Relaxed crystal structures

La2Co (I4/mcm), relaxed in r2SCAN:
{"group": "I4/mcm", "cell": {"a": 7.082, "c": 6.703}, "sites": [["Co", "4a", 0, 0, 0.25], ["La", "8h", 0.1968, 0.6968, 0]]}

La2Co (I4/mcm), no spin, relaxed in r2SCAN:
{"group": "I4/mcm", "cell": {"a": 6.993, "c": 6.424}, "sites": [["Co", "4a", 0, 0, 0.25], ["La", "8h", 0.1977, 0.6977, 0]]}

La2Co (Pnma), relaxed in r2SCAN:
{"group": "Pnma", "cell": {"a": 7.034, "b": 5.44, "c": 8.309}, "sites": [["La", "4c", 0.0268, 0.25, 0.1563], ["La", "4c", 0.119, 0.25, 0.6114], ["Co", "4c", 0.2489, 0.25, 0.9539]]}

Ac2Co (Pnma), relaxed in r2SCAN:
{"group": "Pnma", "cell": {"a": 7.719, "b": 5.293, "c": 9.247}, "sites": [["Ac", "4c", 0.009, 0.25, 0.1574], ["Ac", "4c", 0.1349, 0.25, 0.5934], ["Co", "4c", 0.248, 0.25, 0.9255]]}
